Relaxed crystal structures

K2AgGaH6 (Fm-3m), relaxed in r2SCAN+rVV10:
{"group": "Fm-3m", "cell": {"a": 7.781}, "sites": [["K", "8c", 0.25, 0.25, 0.25], ["Ag", "4b", 0.5, 0.5, 0.5], ["Ga", "4a", 0, 0, 0], ["H", "24e", 0.2333, 0, 0]]}

Cs2AgGaBr4Cl2 (I4/mmm), relaxed in r2SCAN+rVV10:
{"group": "I4/mmm", "cell": {"a": 7.566, "c": 10.304}, "sites": [["Cs", "4d", 0, 0.5, 0.25], ["Ag", "2b", 0, 0, 0.5], ["Ga", "2a", 0, 0, 0], ["Br", "8h", 0.241, 0.241, 0], ["Cl", "4e", 0, 0, 0.2281]]}

AgGaHfS4 (Imma), relaxed in r2SCAN+rVV10:
{"group": "Imma", "cell": {"a": 7.166, "b": 7.52, "c": 10.734}, "sites": [["Hf", "4a", 0, 0, 0], ["Ag", "4d", 0.25, 0.25, 0.75], ["Ga", "4e", 0, 0.25, 0.3482], ["S", "8h", 0, -0.002, 0.2352], ["S", "8i", 0.2474, 0.25, 0.0088]]}

AgGaSiS4 (I-4), relaxed in r2SCAN:
{"group": "I-4", "cell": {"a": 5.738, "c": 9.42}, "sites": [["Ag", "2a", 0, 0, 0], ["Ga", "2b", 0, 0, 0.5], ["Si", "2d", 0, 0.5, 0.75], ["S", "8g", 0.2092, 0.2531, 0.6382]]}

AgGaSi2P4 (I-4), relaxed in r2SCAN+rVV10:
{"group": "I-4", "cell": {"a": 5.422, "c": 10.547}, "sites": [["Ag", "2a", 0, 0, 0], ["Ga", "2c", 0, 0.5, 0.25], ["Si", "2b", 0, 0, 0.5], ["Si", "2d", 0, 0.5, 0.75], ["P", "8g", 0.2265, 0.245, 0.6261]]}

AgGaAlP5 (I-4), relaxed in r2SCAN:
{"group": "I-4", "cell": {"a": 5.531, "c": 10.363}, "sites": [["Ag", "2a", 0, 0, 0], ["Ga", "2c", 0, 0.5, 0.25], ["P", "2b", 0, 0, 0.5], ["Al", "2d", 0, 0.5, 0.75], ["P", "8g", 0.2291, 0.2286, 0.6221]]}

AgGaGeSiP4 (I-4), relaxed in r2SCAN+rVV10:
{"group": "I-4", "cell": {"a": 5.474, "c": 10.627}, "sites": [["Ag", "2a", 0, 0, 0], ["Ga", "2c", 0, 0.5, 0.25], ["Si", "2b", 0, 0, 0.5], ["Ge", "2d", 0, 0.5, 0.75], ["P", "8g", 0.2335, 0.2386, 0.6231]]}

AgGaSi2P4 (I-42m), relaxed in r2SCAN+rVV10:
{"group": "I-42m", "cell": {"a": 5.304, "c": 11.016}, "sites": [["Ag", "2a", 0, 0, 0], ["Ga", "2b", 0, 0, 0.5], ["Si", "4d", 0, 0.5, 0.25], ["P", "8i", 0.2563, 0.2563, 0.132]]}

AgGaSi2P4 (Pc), relaxed in r2SCAN+rVV10:
{"group": "Pn", "cell": {"a": 7.61, "b": 6.507, "c": 6.274, "beta": 89.88}, "sites": [["Ag", "2a", 0.625, 0.8422, 0], ["Ga", "2a", 0.878, 0.3402, -0.0074], ["Si", "2a", 0.1267, 0.8183, -0.0107], ["Si", "2a", 0.3743, 0.3301, -0.0089], ["P", "2a", 0.119, 0.8086, 0.3507], ["P", "2a", 0.3861, 0.3255, 0.3528], ["P", "2a", 0.6335, 0.8493, 0.3864], ["P", "2a", 0.866, 0.3448, 0.3707]]}
